Relaxed crystal structures

Ag3Al2V3O12 (Ia-3d), relaxed in r2SCAN:
{"group": "Ia-3d", "cell": {"a": 12.256}, "sites": [["Ag", "24c", 0.125, 0, 0.25], ["Al", "16a", 0, 0, 0], ["V", "24d", 0.375, 0, 0.25], ["O", "96h", 0.0417, 0.0425, 0.6448]]}

Ag3Sc2V3O12 (Ia-3d), relaxed in r2SCAN:
{"group": "Ia-3d", "cell": {"a": 12.699}, "sites": [["Ag", "24c", 0.125, 0, 0.25], ["Sc", "16a", 0, 0, 0], ["V", "24d", 0.375, 0, 0.25], ["O", "96h", 0.0443, 0.0478, 0.6524]]}
